Relaxed structures: Aea2 Si2CN4(100) on Pnma Ca2SiO4(100)

2 cells of Si2CN4(100) on 2 of Ca2SiO4(100), with [001] along [001]; the film is strained by +4.9% and −3.2% in the plane and +0.8% along its normal. The learned potential PET-MAD placed the film on the substrate, for up to three pairs of terminations. DFT then relaxed up to 6 Å on each side of the interface, with the rest of the substrate held and the rest of the film rigid, and the same atoms of each slab alone.

The interface (14 C, 32 Ca, 56 N, 64 O and 44 Si atoms), relaxed in r2SCAN+rVV10:
210
Lattice="5.0723 0 0 0 13.4903 0 0 0 53.76" pbc="T T F"
Ca 2.29 5.062 7.071
Ca 2.29 11.807 7.071
O 1.528 0.314 7.428
O 1.532 3.062 7.43
O 1.528 7.059 7.428
O 1.532 9.807 7.43
Si 2.108 1.687 8.127
Si 2.108 8.432 8.127
O 3.705 1.685 8.328
O 3.705 8.431 8.328
O 3.593 5.06 8.763
O 3.593 11.805 8.763
Ca 5.015 0.055 9.199
Ca 5.016 3.319 9.197
Ca 5.015 6.8 9.199
Ca 5.016 10.064 9.197
O 1.408 1.686 9.642
O 1.408 8.431 9.642
O 1.275 5.059 10.157
O 1.275 11.804 10.157
Si 2.891 5.059 10.285
Si 2.891 11.804 10.285
O 3.541 3.753 11.018
O 3.541 6.364 11.021
O 3.541 10.498 11.018
O 3.541 13.11 11.021
Ca 2.571 1.687 11.59
Ca 2.571 8.432 11.59
Ca 0.053 5.059 12.287
Ca 0.053 11.804 12.287
O 1.028 0.372 12.917
O 1.028 3 12.917
O 1.028 7.117 12.917
O 1.028 9.746 12.917
Si 0.366 1.686 13.656
O 3.812 1.686 13.699
Si 0.366 8.431 13.656
O 3.812 8.431 13.699
O 4.046 5.059 14.3
O 4.046 11.804 14.3
Ca 2.536 0 14.738
Ca 2.536 3.373 14.738
Ca 2.536 6.745 14.738
Ca 2.536 10.118 14.738
O 1.026 1.686 15.175
O 1.026 8.431 15.175
O 1.26 5.059 15.777
Si 4.707 5.059 15.819
O 1.26 11.804 15.777
Si 4.707 11.804 15.819
O 4.044 3.745 16.558
O 4.044 6.373 16.558
O 4.044 10.49 16.558
O 4.044 13.118 16.558
Ca 5.019 1.686 17.188
Ca 5.019 8.431 17.188
Ca 2.483 5.059 17.874
Ca 2.483 11.804 17.874
O 1.508 0.372 18.504
O 1.508 3 18.504
O 1.508 7.117 18.504
O 1.508 9.746 18.504
Si 2.17 1.686 19.243
Si 2.17 8.431 19.243
O 3.796 1.686 19.285
O 3.796 8.431 19.285
O 3.563 5.059 19.887
O 3.563 11.804 19.887
Ca 0 0 20.325
Ca 0 3.373 20.325
Ca 0 6.745 20.325
Ca 0 10.118 20.325
O 1.51 1.686 20.762
O 1.51 8.431 20.762
O 1.276 5.059 21.363
Si 2.902 5.059 21.406
O 1.276 11.804 21.363
Si 2.902 11.804 21.406
O 3.564 3.745 22.145
O 3.564 6.373 22.145
O 3.564 10.49 22.145
O 3.564 13.118 22.145
Ca 2.59 1.686 22.775
Ca 2.59 8.431 22.775
Ca 5.067 5.081 23.459
Ca 0.153 11.959 23.517
O 0.927 9.697 23.784
O 1.047 7.081 24.009
O 0.988 0.536 24.116
O 0.941 3.114 24.139
Si 0.395 8.438 24.647
Si 0.27 1.797 24.86
O 3.719 1.784 24.915
O 3.863 8.328 24.866
O 3.891 5.192 25.489
Ca 2.753 10.219 25.494
O 3.957 12.242 25.528
O 1.284 11.677 25.821
Ca 2.424 3.453 25.885
Ca 2.367 6.742 25.862
O 1.17 8.585 26.103
Ca 2.385 0.114 26.197
O 0.886 1.821 26.416
Si 5.001 11.714 26.654
O 1.078 5.143 26.837
Si 4.566 5.05 26.971
O 4.268 10.428 27.275
O 3.957 3.727 27.63
Ca 4.949 8.46 27.799
O 3.765 6.341 27.862
O 0.449 12.683 27.924
Ca 0.044 2.138 28.451
N 3.414 0.313 28.938
N 1.344 7.063 29.077
Si 2.845 6.382 29.292
Si 4.767 12.895 29.359
N 2.207 2.508 29.844
C 2.519 3.679 29.937
N 2.773 4.842 30.031
N 0.472 9.322 30.115
Si 2.483 0.828 30.223
C 4.997 10.393 30.196
N 4.461 11.476 30.242
N 0.794 0.363 30.375
Si 0.448 7.601 30.383
N 3.8 7.264 30.46
N 3.367 0.56 31.745
Si 0.017 0.905 31.849
N 0.088 2.606 31.844
N 1.181 7.26 31.881
Si 2.884 7.678 31.91
N 3.055 9.344 32.128
C 0.222 3.696 32.358
C 2.854 10.468 32.508
N 0.381 4.784 32.833
N 2.689 11.592 32.89
Si 0.233 6.457 33.091
Si 2.62 13.263 33.085
N 0.92 0.224 33.185
N 3.621 6.872 33.228
N 3.529 0.136 34.56
N 0.993 6.882 34.56
Si 2.696 6.487 34.669
Si 0.159 13.232 34.669
N 2.893 4.833 34.853
N 0.357 11.578 34.853
C 2.872 3.705 35.241
C 0.336 10.45 35.241
N 2.901 2.583 35.645
N 0.365 9.328 35.645
Si 2.693 0.935 35.841
Si 0.157 7.68 35.841
N 0.992 0.541 35.952
N 3.528 7.287 35.952
N 3.525 0.529 37.303
N 0.989 7.275 37.303
Si 0.154 0.919 37.415
Si 2.69 7.664 37.415
N 0.351 2.573 37.607
N 2.887 9.318 37.607
C 0.323 3.697 38.004
C 2.859 10.442 38.004
N 0.347 4.82 38.405
N 2.883 11.565 38.405
Si 0.158 6.477 38.59
Si 2.695 13.222 38.59
N 0.992 0.117 38.695
N 3.528 6.862 38.695
N 3.529 0.136 40.053
N 0.993 6.882 40.053
Si 2.696 6.487 40.161
Si 0.159 13.232 40.161
N 2.893 4.833 40.346
N 0.357 11.578 40.346
C 2.872 3.705 40.733
C 0.336 10.45 40.733
N 2.901 2.583 41.137
N 0.365 9.328 41.137
Si 2.693 0.935 41.333
Si 0.157 7.68 41.333
N 0.992 0.541 41.445
N 3.528 7.287 41.445
N 3.536 0.473 42.781
N 1 7.218 42.781
Si 0.16 0.904 42.925
Si 2.696 7.649 42.925
N 0.287 2.578 43.224
N 2.823 9.323 43.224
C 0.339 3.69 43.674
C 2.876 10.435 43.674
N 0.431 4.804 44.134
Si 0.182 6.482 44.129
N 2.968 11.549 44.134
Si 2.718 13.227 44.129
N 0.995 0.068 44.181
N 3.531 6.813 44.181
N 3.561 0.447 45.517
N 1.025 7.192 45.517
Si 0.219 0.155 45.775
Si 2.755 6.901 45.775
Si 2.57 1.552 46.362
N 2.831 5.32 46.446
Si 0.034 8.297 46.362
N 0.295 12.065 46.446
C 3.05 4.159 46.562
C 0.514 10.904 46.562
N 1.019 1.291 46.688
N 3.368 2.98 46.703
N 3.555 8.036 46.688
N 0.831 9.725 46.703

The strained slab of Aea2 Si2CN4(100) alone (14 C, 56 N and 28 Si atoms), relaxed in r2SCAN+rVV10:
98
Lattice="5.0723 0 0 0 13.4903 0 0 0 30.72" pbc="T T F"
N 3.344 4.425 6.669
N 1.028 6.131 6.663
N 0.807 11.171 6.668
N 3.564 12.876 6.662
C 3.062 3.239 6.785
C 0.526 9.985 6.784
N 2.84 2.072 6.871
N 0.305 8.817 6.872
Si 2.576 5.861 6.995
Si 0.039 12.606 6.994
Si 2.76 0.512 7.583
Si 0.224 7.257 7.583
N 1.027 0.219 7.845
N 3.564 6.964 7.845
N 3.537 0.606 9.173
Si 0.187 0.94 9.227
N 0.453 2.615 9.209
N 1.001 7.352 9.174
Si 2.724 7.685 9.227
N 2.99 9.361 9.209
C 0.347 3.728 9.678
C 2.884 10.473 9.678
N 0.286 4.843 10.123
N 2.822 11.588 10.123
Si 0.165 6.516 10.434
Si 2.701 13.261 10.434
N 1.003 0.203 10.576
N 3.54 6.948 10.576
N 3.532 0.13 11.916
N 0.996 6.875 11.916
Si 2.699 6.481 12.024
Si 0.162 13.226 12.024
N 2.896 4.826 12.209
N 0.36 11.572 12.209
C 2.875 3.699 12.596
C 0.339 10.444 12.596
N 2.904 2.576 13
N 0.368 9.322 13
Si 2.696 0.928 13.196
Si 0.16 7.673 13.196
N 0.995 0.535 13.307
N 3.531 7.28 13.307
N 3.528 0.523 14.658
N 0.992 7.268 14.658
Si 0.157 0.913 14.771
Si 2.693 7.658 14.771
N 0.354 2.567 14.963
N 2.89 9.312 14.963
C 0.326 3.691 15.359
C 2.862 10.436 15.359
N 0.35 4.814 15.761
N 2.886 11.559 15.761
Si 0.161 6.47 15.945
Si 2.698 13.215 15.945
N 0.995 0.111 16.05
N 3.531 6.856 16.05
N 3.532 0.13 17.408
N 0.996 6.875 17.408
Si 2.699 6.481 17.516
Si 0.162 13.226 17.516
N 2.896 4.826 17.701
N 0.36 11.572 17.701
C 2.875 3.699 18.089
C 0.339 10.444 18.089
N 2.904 2.576 18.493
N 0.368 9.322 18.493
Si 2.696 0.928 18.688
Si 0.16 7.673 18.688
N 0.995 0.535 18.8
N 3.531 7.28 18.8
N 3.539 0.467 20.136
N 1.003 7.212 20.136
Si 0.163 0.898 20.28
Si 2.699 7.643 20.28
N 0.29 2.571 20.58
N 2.826 9.317 20.58
C 0.342 3.683 21.029
C 2.879 10.428 21.029
N 0.998 0.061 21.537
N 0.434 4.797 21.489
Si 0.185 6.476 21.484
N 3.534 6.806 21.537
N 2.971 11.542 21.489
Si 2.721 13.221 21.484
N 3.564 0.441 22.873
N 1.028 7.186 22.873
Si 0.222 0.149 23.13
Si 2.758 6.894 23.13
Si 2.573 1.545 23.717
Si 0.037 8.29 23.717
N 2.834 5.314 23.802
N 0.298 12.059 23.802
C 3.053 4.153 23.917
C 0.517 10.898 23.917
N 1.022 1.284 24.043
N 3.558 8.029 24.043
N 3.37 2.974 24.058
N 0.834 9.719 24.058
